Relaxed structures from a DFT study of an N vacancy near the interface of SiO2 on Si3N4

They can include metastable forms and reference structures, such as a clean host or a free molecule. Learned potentials proposed many of the starting structures, and made any amorphous part.

A periodic cell (H11N80O75Si97, charge +3), relaxed in r2SCAN:
263
Lattice="11.3 0 0 0 11.3 0 0.0291 0.0511 25.4063" pbc="T T T"
O 8.407 8.811 0.01
O 6.282 10.123 0.116
Si 6.857 8.607 0.235
N 1.796 6.449 0.344
Si 3.189 9.706 0.254
O 10.494 10.557 0.295
O 8.971 5.872 0.359
N 10.714 7.839 0.452
Si 9.631 2.239 0.655
O 4.964 5.927 0.826
N 4.162 8.353 0.803
N 1.658 9.249 0.85
O 11.065 2.952 0.952
Si 1.132 2.013 1.056
Si 6.084 4.787 1.079
N 3.753 11.126 1.058
Si 5.488 10.909 1.24
N 8.29 3.07 1.252
Si 3.457 3.815 1.326
Si 9.997 6.583 1.384
N 6.241 1.03 1.597
O 2.53 2.531 1.692
N 5.066 3.503 1.738
N 9.255 0.85 1.823
N 6.606 7.967 1.845
Si 10.611 11.105 1.847
Si 7.76 1.57 2.036
N 11.202 5.508 2
Si 1.529 6.127 1.956
N 0.648 0.881 2.223
N 2.716 4.962 2.347
N 7.091 5.259 2.426
Si 4.998 8.405 2.356
Si 1.294 9.187 2.55
Si 5.511 2.149 2.717
Si 8.023 3.864 2.747
N 10.97 9.761 2.845
N 5.166 10.054 2.765
Si 7.388 6.895 2.914
N 9.133 7.072 2.907
H 10.262 9.034 2.887
Si 3.726 11.036 2.863
N 1.486 7.546 3.064
N 7.081 2.523 3.392
Si 10.972 4.634 3.442
H 3.658 6.835 3.457
N 2.362 10.193 3.496
N 4.292 1.265 3.629
N 9.459 3.897 3.709
N 4.404 7.477 3.692
Si 0.687 1.717 3.817
N 0.861 3.449 3.762
H 9.665 1.607 3.879
Si 2.373 4.256 3.855
N 10.441 1.349 4.467
Si 9.683 6.77 4.538
N 6.848 7.245 4.593
N 2.417 5.686 4.742
N 11.169 6.023 4.651
Si 1.355 6.945 4.708
N 1.939 1.165 4.896
N 3.422 3.538 5.007
Si 3.512 1.874 5.096
Si 1.879 10.739 5.076
H 7.402 2.417 5.196
Si 5.234 7.161 5.152
N 8.546 5.558 5.285
Si 9.042 3.933 5.404
N 0.315 10.442 5.673
Si 10.27 0.352 5.778
N 9.248 7.849 5.831
N 8.046 2.686 5.956
Si 3.292 4.996 5.971
N 4.856 5.673 6.047
Si 7.815 6.872 5.978
N 1.852 7.743 6.197
N 3.08 10.183 6.218
H 10.911 4.939 6.274
N 8.905 10.75 6.304
H 5.56 10.676 6.435
N 5.074 8.27 6.527
N 10.221 4.261 6.598
N 4.182 1.562 6.677
Si 3.348 8.567 6.76
Si 9.288 9.151 6.892
Si 4.288 11.165 6.967
N 10.74 0.912 7.303
N 2.263 5.225 7.38
N 7.008 6.594 7.429
Si 0.37 10.694 7.37
Si 5.799 5.298 7.457
Si 7.454 2.514 7.555
N 6.06 3.579 7.641
Si 1.818 6.856 7.734
N 7.71 9.214 7.777
Si 7.997 10.954 7.806
N 6.795 0.904 7.938
Si 6.352 8.183 7.862
N 10.734 9.358 7.94
N 1.643 0.281 8.127
Si 4.653 2.599 8.071
N 0.547 3.237 8.272
Si 10.214 3.867 8.253
N 3.18 7.747 8.306
Si 0.532 1.549 8.403
N 8.916 2.773 8.506
Si 1.949 4.139 8.649
N 4.22 10.888 8.698
N 3.24 3.14 8.871
N 4.908 5.59 8.863
N 0.577 7.019 8.939
Si 5.643 0.445 9.248
Si 0.194 8.669 9.285
N 8.852 11.268 9.279
Si 4.314 7.074 9.434
N 5.634 8.218 9.445
Si 2.598 11.029 9.424
Si 9.422 1.565 9.64
H 5.263 5.032 9.633
N 10.188 4.956 9.561
N 5.09 1.94 9.692
N 1.655 9.613 9.815
N 11.12 1.351 9.981
H 9.334 4.952 10.103
N 1.691 4.887 10.183
Si 0.228 5.814 10.207
Si 3.577 2.373 10.424
N 6.428 10.807 10.398
N 2.424 1.064 10.658
Si 8.008 0.07 10.776
Si 5.896 9.225 10.811
N 10.844 8.785 10.878
N 8.504 1.747 11.049
N 3.865 6.57 11.021
H 8.758 7.119 11.038
Si 0.696 0.914 11.396
Si 2.935 5.086 11.37
Si 1.132 9.272 11.413
N 3.729 3.559 11.715
N 11.122 6.33 11.831
Si 9.92 7.627 11.777
N 4.468 9.311 11.809
O 7.073 8.862 11.904
Si 3.697 7.809 12.197
N 1.976 8.049 12.258
N 1.111 10.703 12.275
N 8.51 11.001 12.389
Si 9.097 1.364 12.601
N 10.869 1.527 12.661
O 2.2 5.458 12.783
Si 1.139 6.678 12.886
Si 7.276 10.07 13.051
O 5.44 4.986 13.187
Si 4.9 10.434 13.17
O 3.548 0.072 13.307
Si 4.559 3.605 13.299
N 9.566 8.237 13.339
H 10.104 9.077 13.537
O 5.623 2.4 13.557
N 4.414 7.378 13.736
Si 2.076 10.788 13.671
O 8.24 2.088 13.77
O 7.293 6.948 13.829
Si 5.783 6.324 14.037
Si 0.208 1.619 14.241
O 1.082 2.961 14.418
O 0.896 7.032 14.474
Si 8.328 8.036 14.525
O 2.34 9.313 14.52
Si 6.858 2.18 14.628
O 3.578 3.627 14.617
O 1.218 0.39 14.651
N 7.547 9.577 14.68
Si 3.96 8.501 14.941
N 4.9 9.855 14.88
O 10.293 1.444 15.261
O 6.556 0.733 15.366
Si 2.265 3.253 15.509
Si 1.6 8.04 15.507
O 6.97 3.483 15.607
O 5.891 5.954 15.594
Si 6.352 10.417 15.646
O 8.968 7.746 15.975
O 3.11 7.703 16.069
O 2.45 1.889 16.399
Si 6.841 4.915 16.417
O 1.71 4.454 16.478
O 0.726 8.602 16.682
Si 10.251 1.987 16.779
O 10.537 3.558 16.756
O 10.868 6.075 16.803
O 8.279 5.506 16.908
Si 9.393 6.681 17.123
Si 0.273 4.686 17.242
O 6.121 10.039 17.204
O 8.765 1.691 17.271
Si 1.708 1.025 17.595
O 0.117 1.266 17.619
O 1.901 10.697 17.631
O 5.946 4.805 17.716
Si 1.123 9.35 18.106
O 4.845 2.699 18.492
O 9.534 7.403 18.598
O 6.924 0.605 18.729
Si 8.078 1.69 18.723
O 10.96 9.651 18.711
Si 5.849 10.739 18.666
O 0.38 4.659 18.84
O 4.408 0.136 18.864
O 2.36 1.644 18.925
Si 5.961 3.788 18.935
O 7.422 3.111 19.09
O 1.983 8.356 19.078
Si 3.931 1.629 19.281
Si 9.894 8.724 19.519
O 9.21 1.261 19.768
O 8.505 9.48 19.785
O 6.01 9.748 19.937
O 3.749 6.522 20.122
O 5.697 4.678 20.23
Si 0.651 4.814 20.426
Si 2.393 7.396 20.359
O 1.181 6.344 20.675
O 4.036 2.145 20.805
O 1.822 3.75 20.751
Si 7.338 9.776 20.876
O 10.568 8.634 21.016
Si 4.748 5.653 21.082
Si 8.969 0.877 21.32
O 10.593 4.453 21.284
O 7.622 11.262 21.506
Si 3.129 3.25 21.562
O 2.767 8.332 21.642
O 10.198 11.249 21.758
O 3.91 4.604 22.003
O 5.672 6.61 21.976
O 8.912 2.322 22.052
O 7.267 8.68 22.06
Si 10.806 9.816 22.136
O 1.08 10.16 22.348
Si 9.989 3.475 22.461
O 2.649 2.451 22.858
Si 6.766 7.367 22.873
Si 2.157 9.105 22.913
O 11.243 2.622 23.009
O 8.023 6.41 23.256
O 10.116 9.285 23.498
Si 1.361 2.9 23.682
O 9.287 4.258 23.71
O 1.398 4.583 23.776
O 1.258 8.055 23.774
O 3.656 6.52 24.003
O 3.201 9.74 24.012
Si 8.291 5.31 24.425
N 6.1 7.746 24.416
Si 2.515 5.469 24.563
H 9.559 1.761 24.709
O 1.465 1.838 24.915
O 6.874 4.737 25.029
Si 4.676 7.137 25.128
Si 9.947 9.219 25.085
O 3.345 4.219 25.187
Si 1.059 7.948 25.363

A periodic cell (H11N80O75Si97, charge +3), relaxed in r2SCAN:
263
Lattice="11.3 0 0 0 11.3 0 0.0291 0.0511 25.4063" pbc="T T T"
O 6.296 10.142 0.121
Si 6.885 8.63 0.223
N 1.806 6.466 0.32
Si 3.212 9.734 0.276
O 10.535 10.592 0.313
O 8.988 5.903 0.388
N 10.728 7.873 0.425
Si 9.651 2.253 0.654
O 4.995 5.948 0.809
N 4.189 8.368 0.795
O 11.09 2.959 0.945
N 1.687 9.262 0.871
Si 1.16 2.026 1.053
Si 6.115 4.808 1.068
N 3.777 11.146 1.088
N 8.309 3.085 1.252
Si 3.484 3.83 1.317
Si 5.513 10.923 1.254
Si 10.024 6.622 1.39
N 6.264 1.042 1.609
O 2.559 2.546 1.69
N 5.093 3.521 1.731
N 9.279 0.869 1.834
N 6.637 7.983 1.838
Si 1.549 6.14 1.94
Si 10.639 11.126 1.863
Si 7.782 1.589 2.042
N 11.221 5.53 1.998
N 0.677 0.898 2.229
N 2.735 4.975 2.334
N 7.112 5.278 2.427
Si 5.025 8.407 2.35
Si 1.316 9.196 2.564
Si 5.529 2.167 2.719
Si 8.043 3.883 2.745
N 5.189 10.055 2.773
Si 7.413 6.912 2.918
N 9.158 7.093 2.923
H 10.281 9.057 2.916
N 10.994 9.777 2.857
Si 3.752 11.043 2.883
N 1.503 7.551 3.064
N 7.099 2.545 3.394
Si 10.99 4.643 3.438
H 3.678 6.842 3.452
N 2.387 10.196 3.51
N 4.316 1.273 3.637
N 9.478 3.902 3.709
N 4.432 7.473 3.686
Si 0.707 1.724 3.823
N 0.88 3.455 3.755
Si 2.395 4.259 3.841
H 9.688 1.588 3.866
N 10.458 1.348 4.47
Si 9.696 6.762 4.553
N 6.866 7.255 4.606
N 2.44 5.686 4.733
N 11.185 6.018 4.656
Si 1.37 6.94 4.706
N 1.952 1.163 4.908
N 3.438 3.534 4.998
Si 3.528 1.87 5.103
Si 1.892 10.736 5.087
H 7.397 2.421 5.192
Si 5.25 7.158 5.156
N 8.547 5.55 5.285
Si 9.045 3.924 5.403
N 0.327 10.423 5.674
Si 10.281 0.329 5.767
N 9.27 7.821 5.862
N 8.038 2.682 5.957
Si 3.306 4.987 5.962
Si 7.823 6.862 5.997
N 4.87 5.666 6.051
N 1.863 7.729 6.2
N 3.085 10.172 6.232
H 10.919 4.92 6.276
N 8.914 10.714 6.278
N 5.077 8.256 6.543
H 5.561 10.651 6.459
N 10.22 4.251 6.601
N 4.191 1.544 6.682
Si 3.353 8.554 6.771
Si 9.304 9.127 6.912
Si 4.29 11.15 6.986
N 10.74 0.89 7.293
N 2.272 5.201 7.368
N 7.009 6.575 7.447
Si 0.369 10.673 7.371
Si 5.793 5.286 7.473
Si 7.443 2.504 7.556
N 6.051 3.563 7.66
Si 1.832 6.831 7.729
N 7.701 9.192 7.763
Si 7.973 10.93 7.75
Si 6.346 8.161 7.889
N 6.783 0.886 7.95
N 10.759 9.335 7.963
Si 4.655 2.568 8.086
N 1.632 0.245 8.151
N 0.546 3.213 8.265
Si 10.215 3.845 8.252
N 3.183 7.728 8.313
Si 0.523 1.526 8.401
N 8.908 2.76 8.502
Si 1.951 4.111 8.63
N 4.214 10.866 8.717
N 3.227 3.096 8.857
N 4.895 5.578 8.877
N 0.591 6.993 8.934
N 8.864 11.205 9.198
Si 5.639 0.409 9.282
Si 0.246 8.646 9.302
Si 2.591 11.004 9.448
Si 4.306 7.064 9.463
N 5.629 8.201 9.485
Si 9.39 1.512 9.593
N 10.188 4.941 9.563
H 5.253 5.017 9.645
N 5.072 1.905 9.714
N 1.697 9.57 9.869
N 11.08 1.331 9.961
H 9.362 4.866 10.141
N 1.695 4.868 10.161
Si 0.245 5.783 10.191
Si 3.536 2.333 10.416
N 6.428 10.744 10.425
N 2.392 1.026 10.678
Si 8.033 11.24 10.691
N 10.893 8.717 10.894
Si 5.92 9.174 10.885
N 8.42 1.63 10.979
N 3.855 6.553 11.045
H 8.8 7.043 10.972
Si 0.623 0.909 11.393
Si 2.92 5.071 11.357
Si 1.178 9.254 11.477
N 3.625 3.519 11.685
Si 9.976 7.526 11.695
N 11.167 6.283 11.846
O 7.187 8.711 11.84
N 4.57 9.23 11.97
N 8.737 10.812 12.207
Si 3.801 7.697 12.343
N 0.914 10.716 12.27
N 2.055 8.063 12.405
Si 9.044 1.238 12.505
N 10.746 1.662 12.597
O 2.226 5.448 12.788
Si 1.169 6.657 12.943
O 5.588 4.676 12.96
Si 8.08 9.499 12.961
Si 4.475 3.493 13.231
N 9.418 8.252 13.246
O 5.276 2.113 13.396
Si 4.688 10.377 13.353
O 3.229 11.091 13.542
O 7.854 1.56 13.573
N 4.667 7.05 13.748
H 10.2 8.773 13.657
Si 6.323 0.97 13.802
Si 1.662 10.77 13.813
O 7.439 6.648 13.937
Si 5.948 5.891 13.957
Si 0.079 1.939 14.151
O 1.151 3.132 14.228
O 0.757 6.941 14.489
O 0.888 0.613 14.597
O 3.592 3.688 14.606
Si 8.332 7.801 14.65
N 7.61 9.379 14.62
O 1.374 9.455 14.678
N 4.912 9.557 14.874
O 10.187 2.169 15.193
Si 4.524 7.942 15.227
O 6.386 0.466 15.35
Si 2.24 3.271 15.448
O 6.101 5.134 15.381
Si 1.486 8.054 15.464
Si 6.331 10.158 15.629
O 3.03 7.692 15.754
O 9.22 7.689 15.953
O 2.412 1.837 16.233
O 5.635 7.419 16.318
O 1.57 4.358 16.494
Si 10.229 1.953 16.803
Si 6.29 5.971 16.756
O 10.503 5.716 16.85
O 0.808 8.199 16.904
O 0.071 0.895 17.213
O 8.734 1.534 17.167
O 6.237 9.97 17.233
O 7.814 6.115 17.295
Si 9.33 6.725 17.281
Si 1.678 0.856 17.369
Si 0.242 4.62 17.443
O 1.97 10.534 17.472
O 10.642 3.298 17.563
O 5.445 5.181 17.831
Si 1.219 9.224 18.12
O 4.664 2.796 18.353
Si 7.963 1.805 18.553
O 7.266 3.27 18.559
Si 5.845 10.774 18.613
O 4.378 0.151 18.701
O 6.822 0.721 18.724
O 2.247 1.546 18.721
O 9.676 7.474 18.675
O 11.091 9.681 18.737
Si 5.783 3.902 18.758
O 0.593 5.093 18.929
Si 3.82 1.628 19.106
O 2.097 8.363 19.199
Si 9.98 8.827 19.554
O 9.042 1.525 19.714
O 8.557 9.553 19.761
O 6.03 9.83 19.921
O 5.732 4.559 20.224
O 3.845 6.528 20.23
Si 0.744 4.953 20.532
Si 2.516 7.441 20.49
O 3.927 2.083 20.654
O 1.835 3.778 20.74
Si 7.368 9.832 20.845
O 1.327 6.419 20.966
Si 4.834 5.57 21.111
O 10.607 8.731 21.058
Si 8.958 0.991 21.24
O 10.654 4.533 21.317
Si 3.137 3.203 21.509
O 7.664 11.311 21.486
O 10.237 0.064 21.589
O 2.899 8.451 21.715
O 3.976 4.51 22
O 5.799 6.491 22.006
O 7.267 8.695 22.003
O 8.943 2.395 22.057
Si 10.838 9.964 22.117
O 1.117 10.271 22.354
Si 10.036 3.529 22.47
O 2.662 2.406 22.811
Si 6.824 7.385 22.859
Si 2.191 9.215 22.933
O 11.27 2.643 23.012
O 8.113 6.489 23.291
O 10.125 9.469 23.486
Si 1.404 2.895 23.662
O 9.34 4.304 23.731
O 1.452 4.58 23.747
O 1.279 8.155 23.775
O 3.683 6.535 23.986
O 3.222 9.837 24.046
Si 8.338 5.355 24.435
N 6.129 7.774 24.395
Si 2.545 5.482 24.546
H 9.571 1.774 24.708
O 1.508 1.855 24.913
O 6.914 4.773 25.021
Si 4.707 7.157 25.108
Si 9.972 9.277 25.067
O 3.378 4.237 25.179
Si 1.08 7.981 25.355
O 8.46 8.909 25.394

A periodic cell (H11N80O75Si97, charge +1), relaxed in r2SCAN:
263
Lattice="11.3 0 0 0 11.3 0 0.0291 0.0511 25.4063" pbc="T T T"
O 6.296 10.162 0.134
Si 6.864 8.641 0.233
N 1.785 6.473 0.328
Si 3.206 9.745 0.305
O 10.504 10.599 0.319
O 8.991 5.916 0.36
N 10.713 7.876 0.42
Si 9.625 2.261 0.682
O 4.988 5.941 0.781
N 4.181 8.377 0.803
O 11.082 2.949 0.928
N 1.669 9.273 0.873
Si 1.153 2.019 1.053
Si 6.12 4.816 1.074
N 3.768 11.159 1.09
N 8.297 3.108 1.286
Si 3.476 3.837 1.318
Si 5.504 10.926 1.281
Si 10.006 6.625 1.4
N 6.261 1.052 1.62
O 2.555 2.546 1.67
N 5.086 3.527 1.723
N 9.26 0.878 1.827
N 6.624 7.976 1.818
Si 10.617 11.133 1.882
N 11.2 5.512 1.992
Si 1.523 6.136 1.952
Si 7.771 1.606 2.075
N 0.676 0.887 2.217
N 2.716 4.972 2.333
N 7.107 5.296 2.424
Si 5.025 8.423 2.363
Si 1.299 9.194 2.571
Si 5.515 2.171 2.726
Si 8.033 3.905 2.797
N 5.201 10.06 2.798
Si 7.393 6.938 2.94
N 9.15 7.117 2.894
H 10.264 9.058 2.941
N 10.977 9.776 2.855
Si 3.752 11.024 2.883
N 1.475 7.544 3.073
N 7.073 2.56 3.416
Si 10.98 4.614 3.442
H 3.627 6.881 3.454
N 2.38 10.183 3.512
N 4.303 1.27 3.636
N 0.881 3.428 3.74
N 9.493 3.844 3.731
N 4.401 7.487 3.679
Si 0.709 1.697 3.826
Si 2.385 4.244 3.845
H 9.718 1.844 4.07
N 10.465 1.285 4.45
Si 9.659 6.718 4.525
N 11.162 5.993 4.638
N 6.827 7.383 4.578
N 2.417 5.664 4.741
Si 1.343 6.915 4.719
N 1.952 1.139 4.913
N 3.439 3.52 4.988
Si 3.521 1.858 5.106
N 8.44 5.547 5.109
Si 5.243 7.206 5.146
Si 1.888 10.711 5.094
H 7.422 2.454 5.201
Si 9.035 4.014 5.449
N 0.323 10.398 5.675
Si 10.281 0.303 5.771
N 9.267 7.772 5.847
Si 7.786 6.835 5.914
N 8.069 2.702 5.963
Si 3.319 4.976 5.956
N 4.875 5.66 6.019
N 1.855 7.686 6.223
N 3.063 10.135 6.245
N 8.918 10.676 6.271
H 10.864 4.992 6.353
H 5.548 10.671 6.419
N 5.064 8.268 6.554
N 4.164 1.529 6.697
N 10.18 4.305 6.653
Si 3.355 8.515 6.798
Si 9.289 9.075 6.888
Si 4.274 11.124 6.967
N 10.731 0.847 7.311
N 2.305 5.148 7.388
Si 5.799 5.263 7.428
N 7.011 6.546 7.397
Si 0.354 10.632 7.377
Si 7.466 2.486 7.548
N 6.06 3.532 7.656
Si 1.848 6.77 7.74
Si 7.981 10.895 7.739
Si 6.334 8.126 7.84
N 7.698 9.16 7.756
N 6.792 0.861 7.925
N 10.757 9.275 7.957
Si 4.677 2.536 8.099
N 1.621 0.198 8.165
Si 10.259 3.802 8.24
N 0.594 3.156 8.277
N 3.174 7.679 8.337
Si 0.525 1.492 8.404
N 8.925 2.73 8.514
Si 1.975 4.044 8.644
N 4.213 10.826 8.703
N 3.274 3.064 8.919
N 4.914 5.528 8.854
N 0.602 6.916 8.955
Si 5.656 0.354 9.24
N 8.87 11.186 9.189
Si 0.244 8.574 9.284
Si 4.312 7.002 9.442
Si 2.592 10.95 9.44
N 5.635 8.133 9.461
Si 9.396 1.484 9.593
N 10.23 4.854 9.612
H 5.304 4.973 9.608
N 5.107 1.841 9.73
N 1.684 9.524 9.875
N 11.077 1.288 9.975
H 9.45 4.681 10.229
N 1.74 4.799 10.201
Si 0.28 5.702 10.214
N 6.46 10.651 10.335
Si 3.58 2.264 10.447
N 2.412 0.962 10.7
Si 8.028 11.211 10.659
Si 5.922 9.115 10.829
N 10.886 8.631 10.884
N 8.411 1.603 10.994
N 3.891 6.473 11.049
H 8.8 6.937 11.019
Si 0.63 0.867 11.37
Si 2.972 4.984 11.381
Si 1.155 9.199 11.462
Si 9.993 7.44 11.697
N 3.701 3.425 11.772
O 7.165 8.658 11.832
N 11.191 6.211 11.883
N 4.531 9.151 11.896
N 8.762 10.772 12.163
Si 3.789 7.63 12.313
N 0.845 10.661 12.259
N 2.052 8.021 12.417
Si 9.074 1.183 12.491
N 10.76 1.632 12.601
O 2.278 5.409 12.808
Si 8.096 9.465 12.893
O 5.788 11.294 12.887
O 5.604 4.698 13.01
Si 1.196 6.598 12.955
N 9.434 8.218 13.233
Si 4.563 10.268 13.237
Si 4.538 3.482 13.344
O 3.147 10.997 13.517
H 10.214 8.776 13.6
O 8.001 1.511 13.693
N 4.674 7.077 13.769
Si 1.571 10.72 13.794
O 5.448 2.253 13.868
Si 6.472 1.017 14.018
Si 5.949 5.928 13.99
O 7.446 6.672 13.997
Si 0.087 1.932 14.139
O 1.17 3.119 14.207
O 0.819 6.867 14.522
O 0.879 0.599 14.607
N 7.653 9.422 14.562
O 3.576 3.751 14.662
Si 8.356 7.845 14.653
O 1.227 9.422 14.671
N 4.951 9.627 14.792
O 10.233 2.22 15.215
Si 4.557 8.029 15.215
Si 2.222 3.286 15.447
O 6.069 5.2 15.436
Si 6.389 10.366 15.421
Si 1.482 8.043 15.46
O 3.053 7.829 15.744
O 9.234 7.745 15.971
O 2.399 1.847 16.23
O 5.633 7.52 16.349
O 1.522 4.353 16.497
Si 10.23 1.979 16.812
O 10.46 5.715 16.842
Si 6.27 6.067 16.786
O 0.832 8.169 16.92
O 8.713 1.581 17.15
O 6.291 10.273 17.052
O 0.058 0.911 17.235
O 7.798 6.193 17.316
Si 9.325 6.764 17.283
Si 1.669 0.867 17.363
Si 0.208 4.635 17.45
O 1.964 10.543 17.462
O 10.614 3.31 17.614
O 5.439 5.283 17.881
Si 1.232 9.222 18.115
O 4.665 2.869 18.334
O 7.279 3.363 18.539
Si 5.871 10.889 18.516
O 4.386 0.224 18.627
Si 7.975 1.894 18.554
O 2.242 1.574 18.709
O 9.703 7.479 18.686
O 11.105 9.686 18.728
O 6.798 0.856 18.759
Si 5.782 3.972 18.762
O 0.576 5.137 18.92
Si 3.819 1.687 19.076
O 2.111 8.384 19.208
Si 9.997 8.839 19.556
O 9.062 1.571 19.694
O 8.574 9.568 19.724
O 6.067 9.868 19.765
O 5.727 4.574 20.247
O 3.829 6.536 20.241
Si 0.731 4.978 20.525
Si 2.509 7.461 20.508
O 3.923 2.119 20.628
O 1.836 3.809 20.703
Si 7.355 9.847 20.775
O 1.309 6.444 20.964
Si 4.82 5.587 21.131
O 10.608 8.747 21.06
Si 8.957 1.006 21.217
O 10.643 4.54 21.293
O 7.651 11.329 21.417
Si 3.118 3.223 21.499
O 10.226 0.068 21.568
O 2.887 8.47 21.727
O 7.21 8.715 21.929
O 8.935 2.405 22.038
O 3.962 4.518 22.003
O 5.782 6.514 22.005
Si 10.833 9.978 22.132
O 1.112 10.283 22.355
Si 10.022 3.547 22.464
O 2.625 2.411 22.779
Si 6.8 7.423 22.86
O 11.259 2.668 22.999
Si 2.181 9.227 22.962
O 8.094 6.525 23.269
O 10.113 9.49 23.488
Si 1.392 2.915 23.668
O 9.311 4.341 23.686
O 1.45 4.599 23.727
O 1.261 8.165 23.781
O 3.664 6.551 23.989
O 3.211 9.849 24.059
Si 8.319 5.388 24.425
N 6.1 7.811 24.376
Si 2.531 5.499 24.562
H 9.524 1.823 24.719
O 1.501 1.866 24.9
O 6.908 4.787 25.005
Si 4.693 7.18 25.117
Si 9.955 9.282 25.081
O 3.352 4.24 25.175
O 8.436 8.898 25.343
Si 1.068 7.997 25.373
